Relaxed structures from a DFT study of interstitial C in Ga2O3 (C2/m); at a 3-fold site of O

They can include metastable forms, forms that only their symmetry keeps from distorting, and reference structures, such as a clean host or a free molecule. Many lattices were held, and may come from another functional. Learned potentials proposed many of the starting structures, and made any amorphous part.

A supercell with the defect (1 C, 32 Ga and 48 O atoms), relaxed in HSE06:
81
Lattice="-7.5171 -1.5199 5.6388 -6.1283 7.5996 -0.0022 -4.7395 -7.5996 -5.6432" pbc="T T T"
O -8.829 -3.079 -5.278
Ga -6.922 -6.083 -4.622
Ga -6.935 -3.061 -4.59
O -5.01 -6.06 -4.3
O -11.182 -1.506 -4.295
Ga -4.005 -4.563 -3.986
Ga -10.187 -3.006 -3.99
Ga -10.229 -0.001 -3.937
O -7.17 -7.594 -3.456
O -7.296 -4.586 -3.425
O -7.254 -1.551 -3.414
C -9.693 -5.679 -2.525
O -9.3 -6.84 -2.295
O -9.702 -2.902 -2.236
O -3.582 -1.518 -2.218
O -9.714 0.041 -2.197
O -9.718 3.053 -2.208
Ga -6.803 -4.554 -1.652
Ga -12.999 -3.028 -1.667
Ga -6.862 1.516 -1.68
Ga -6.827 -1.513 -1.636
Ga -12.971 -0.013 -1.65
Ga -6.859 4.533 -1.65
O -11.988 -4.532 -1.398
O -5.833 -3.031 -1.367
O -11.977 -1.527 -1.367
O -5.84 0.015 -1.392
O -11.977 1.511 -1.367
O -5.834 3.018 -1.42
Ga -3.942 -3.015 -1.054
Ga -3.91 0.004 -1.096
Ga -10.05 -4.421 -1.041
Ga -10.061 -1.462 -1.05
Ga -10.064 1.544 -1.048
Ga -10.074 -7.789 -0.819
O -8.17 -1.505 -0.353
O -2.022 0.013 -0.387
O -8.183 1.529 -0.367
O -8.23 4.599 -0.391
O -8.117 -4.538 -0.329
O -14.302 -3.072 -0.336
O -14.23 -0.089 -0.263
O -4.065 1.522 0.218
O -10.192 -6.138 0.34
O -10.207 -3.038 0.358
O -4.107 -1.469 0.377
O -10.221 0.009 0.35
O -10.253 3.045 0.356
O -16.361 -1.603 0.451
Ga -8.333 0.011 1.048
Ga -14.45 1.511 1.049
Ga -8.344 6.09 1.024
Ga -8.296 -3.031 1.06
Ga -14.423 -1.56 1.094
Ga -8.423 3.081 1.058
O -6.549 3.207 1.159
O -6.423 0.055 1.327
Ga -5.552 1.682 1.288
O -12.527 -4.578 1.361
O -6.398 -2.982 1.393
O -12.524 -1.537 1.386
O -12.55 1.532 1.372
Ga -11.569 0.005 1.626
Ga -11.552 -3.056 1.654
Ga -5.408 -1.44 1.73
Ga -11.591 3.071 1.659
O -8.685 -4.563 2.205
O -8.657 -1.512 2.206
O -14.833 -0.012 2.205
O -8.662 1.534 2.208
O -8.746 4.598 2.211
O -11.05 -0.013 3.367
O -11.079 3.003 3.416
O -11.15 5.963 3.512
Ga -8.186 -1.531 3.975
Ga -8.189 1.52 3.98
O -7.18 -0.003 4.25
O -13.374 4.52 4.28
Ga -11.41 1.485 4.518
Ga -11.462 4.463 4.616
O -9.531 1.512 5.275

A supercell with the defect (1 C, 32 Ga and 48 O atoms), relaxed in PBEsol:
81
Lattice="-7.5171 -1.5199 5.6388 -6.1283 7.5996 -0.0022 -4.7395 -7.5996 -5.6432" pbc="T T T"
O -8.83 -3.088 -5.285
Ga -6.925 -6.085 -4.622
Ga -6.938 -3.065 -4.586
O -5.011 -6.058 -4.299
O -11.184 -1.508 -4.288
Ga -3.996 -4.562 -3.983
Ga -10.178 -3.007 -3.981
Ga -10.227 0 -3.93
O -7.184 -7.596 -3.455
O -7.333 -4.594 -3.42
O -7.283 -1.555 -3.414
C -9.669 -5.672 -2.543
O -9.296 -6.853 -2.322
O -9.664 -2.901 -2.233
O -3.554 -1.519 -2.219
O -9.681 0.04 -2.194
O -9.689 3.054 -2.205
Ga -6.806 -4.557 -1.65
Ga -13.006 -3.031 -1.671
Ga -6.868 1.515 -1.682
Ga -6.836 -1.513 -1.636
Ga -12.97 -0.018 -1.648
Ga -6.865 4.53 -1.65
O -11.981 -4.533 -1.407
O -5.832 -3.031 -1.375
O -11.972 -1.534 -1.369
O -5.838 0.014 -1.401
O -11.971 1.508 -1.371
O -5.828 3.016 -1.428
Ga -10.04 -4.433 -1.05
Ga -3.944 -3.013 -1.055
Ga -3.908 0.003 -1.1
Ga -10.059 -1.466 -1.047
Ga -10.061 1.543 -1.049
Ga -10.071 -7.785 -0.821
O -2.018 0.01 -0.376
O -8.181 1.532 -0.354
O -8.231 4.6 -0.381
O -8.111 -4.542 -0.315
O -14.3 -3.071 -0.324
O -8.169 -1.506 -0.339
O -14.231 -0.082 -0.258
O -4.064 1.516 0.208
O -10.195 -6.133 0.325
O -10.208 -3.038 0.349
O -10.223 0.011 0.342
O -10.262 3.048 0.346
O -16.364 -1.612 0.445
O -4.112 -1.467 0.366
Ga -8.345 6.088 1.023
Ga -8.3 -3.03 1.065
Ga -14.427 -1.562 1.099
Ga -8.335 0.012 1.053
Ga -14.451 1.513 1.051
Ga -8.433 3.082 1.062
O -6.559 3.221 1.154
O -6.428 0.062 1.328
Ga -5.555 1.694 1.281
O -12.533 -4.581 1.364
O -6.401 -2.973 1.4
O -12.528 -1.535 1.389
O -12.553 1.535 1.38
Ga -11.564 0.008 1.631
Ga -11.549 -3.056 1.654
Ga -5.402 -1.429 1.736
Ga -11.59 3.078 1.666
O -8.715 -4.563 2.206
O -8.687 -1.512 2.208
O -14.866 -0.012 2.202
O -8.693 1.534 2.209
O -8.783 4.601 2.21
O -11.016 -0.013 3.368
O -11.048 3.007 3.419
O -11.124 5.965 3.517
Ga -8.188 -1.532 3.973
Ga -8.191 1.519 3.978
O -7.173 -0.004 4.238
O -13.371 4.517 4.277
Ga -11.405 1.485 4.516
Ga -11.462 4.463 4.621
O -9.526 1.511 5.288

A supercell with the defect (1 C, 32 Ga and 48 O atoms), relaxed in RPBE:
81
Lattice="-7.5171 -1.5199 5.6388 -6.1283 7.5996 -0.0022 -4.7395 -7.5996 -5.6432" pbc="T T T"
O -8.837 -3.099 -5.294
Ga -6.93 -6.089 -4.615
Ga -6.945 -3.069 -4.576
O -5.011 -6.054 -4.297
O -11.18 -1.517 -4.281
Ga -10.165 -3.015 -3.968
Ga -10.225 -0.001 -3.925
O -7.188 -7.607 -3.455
O -7.377 -4.6 -3.411
O -7.331 -1.557 -3.407
C -9.655 -5.661 -2.556
O -9.251 -6.839 -2.342
O -9.609 -2.901 -2.231
O -3.51 -1.519 -2.226
O -9.634 0.038 -2.199
O -9.644 3.054 -2.209
Ga -6.811 -4.558 -1.651
Ga -13.017 -3.033 -1.676
Ga -6.881 1.517 -1.688
Ga -6.869 4.528 -1.652
Ga -6.845 -1.511 -1.635
Ga -12.976 -0.022 -1.648
O -11.973 -4.531 -1.425
O -5.828 -3.029 -1.39
O -11.966 -1.539 -1.377
O -5.834 0.017 -1.415
O -11.964 1.506 -1.384
O -5.82 3.014 -1.442
Ga -10.033 -4.44 -1.053
Ga -3.939 -3.011 -1.061
Ga -3.9 0.002 -1.107
Ga -10.054 1.542 -1.055
Ga -10.053 -1.469 -1.049
Ga -10.061 -7.779 -0.837
O -2.006 0.009 -0.369
O -8.225 4.6 -0.374
O -8.103 -4.543 -0.304
O -14.289 -3.072 -0.309
O -8.162 -1.504 -0.323
O -8.174 1.535 -0.339
O -14.225 -0.079 -0.247
O -4.071 1.51 0.211
O -10.206 -6.12 0.3
O -10.22 -3.035 0.341
O -10.237 0.013 0.334
O -10.279 3.05 0.334
O -16.375 -1.616 0.431
O -4.121 -1.465 0.353
Ga -8.343 6.081 1.021
Ga -8.311 -3.029 1.075
Ga -14.443 -1.564 1.11
Ga -8.35 0.01 1.064
Ga -14.46 1.516 1.056
Ga -8.449 3.08 1.072
O -6.572 3.229 1.163
O -6.44 0.057 1.342
Ga -5.572 1.694 1.278
O -12.539 -4.582 1.376
O -6.41 -2.967 1.414
O -12.541 -1.531 1.408
O -12.562 1.539 1.396
Ga -11.563 0.011 1.639
Ga -11.501 -6.08 1.658
Ga -11.548 -3.054 1.656
Ga -5.389 -1.425 1.739
Ga -11.588 3.084 1.673
O -8.764 -4.563 2.211
O -8.741 -1.514 2.216
O -14.924 -0.007 2.204
O -8.74 1.533 2.218
O -8.831 4.603 2.213
O -10.971 -0.012 3.366
O -11 3.009 3.416
O -11.066 5.967 3.511
Ga -8.191 -1.533 3.969
Ga -8.192 1.518 3.977
O -7.159 -0.006 4.212
O -13.36 4.515 4.259
Ga -11.396 1.486 4.515
Ga -11.453 4.465 4.619
O -9.514 1.509 5.3

A supercell with the defect (1 C, 32 Ga and 48 O atoms), relaxed in r2SCAN:
81
Lattice="-7.5171 -1.5199 5.6388 -6.1283 7.5996 -0.0022 -4.7395 -7.5996 -5.6432" pbc="T T T"
O -8.83 -3.086 -5.281
Ga -6.924 -6.085 -4.624
Ga -6.935 -3.065 -4.589
O -5.012 -6.06 -4.302
O -11.184 -1.509 -4.293
Ga -3.998 -4.564 -3.986
Ga -10.182 -3.008 -3.985
Ga -10.226 -0.002 -3.935
O -7.175 -7.596 -3.457
O -7.312 -4.591 -3.423
O -7.271 -1.554 -3.414
C -9.682 -5.673 -2.535
O -9.291 -6.842 -2.309
O -9.682 -2.899 -2.233
O -3.567 -1.518 -2.218
O -9.695 0.041 -2.196
O -9.703 3.053 -2.207
Ga -13.003 -3.027 -1.67
Ga -12.974 -0.015 -1.65
Ga -6.867 1.516 -1.682
Ga -6.804 -4.556 -1.65
Ga -6.833 -1.511 -1.635
Ga -6.862 4.531 -1.649
O -11.982 -4.53 -1.402
O -5.831 -3.03 -1.371
O -11.972 -1.529 -1.367
O -5.836 0.016 -1.397
O -11.971 1.509 -1.369
O -5.828 3.017 -1.425
Ga -3.944 -3.013 -1.055
Ga -3.907 0.003 -1.096
Ga -10.044 -4.425 -1.045
Ga -10.06 -1.462 -1.045
Ga -10.061 1.543 -1.047
Ga -10.067 -7.787 -0.827
O -2.019 0.011 -0.381
O -8.182 1.531 -0.359
O -8.231 4.6 -0.386
O -8.114 -4.539 -0.321
O -14.299 -3.073 -0.328
O -8.169 -1.503 -0.344
O -14.231 -0.088 -0.26
O -4.066 1.517 0.217
O -10.193 -6.135 0.328
O -10.223 0.011 0.347
O -10.26 3.047 0.349
O -10.208 -3.036 0.353
O -16.362 -1.609 0.444
O -4.11 -1.467 0.369
Ga -14.454 1.514 1.048
Ga -8.344 6.09 1.019
Ga -8.302 -3.029 1.061
Ga -14.427 -1.562 1.096
Ga -8.336 0.012 1.052
Ga -8.431 3.083 1.058
O -6.558 3.214 1.158
O -6.429 0.055 1.33
Ga -5.558 1.685 1.287
O -12.532 -4.58 1.363
O -6.404 -2.978 1.397
O -12.53 -1.536 1.39
O -12.556 1.534 1.377
Ga -11.568 0.007 1.63
Ga -11.549 -3.056 1.654
Ga -5.403 -1.437 1.732
Ga -11.59 3.075 1.662
O -8.703 -4.562 2.206
O -8.675 -1.512 2.209
O -14.853 -0.011 2.202
O -8.678 1.535 2.208
O -8.766 4.601 2.209
O -11.032 -0.013 3.37
O -11.063 3.005 3.419
O -11.13 5.962 3.513
Ga -8.187 -1.532 3.975
Ga -8.19 1.519 3.98
O -7.171 -0.003 4.242
O -13.368 4.518 4.279
Ga -11.409 1.485 4.521
Ga -11.46 4.462 4.624
O -9.528 1.51 5.283
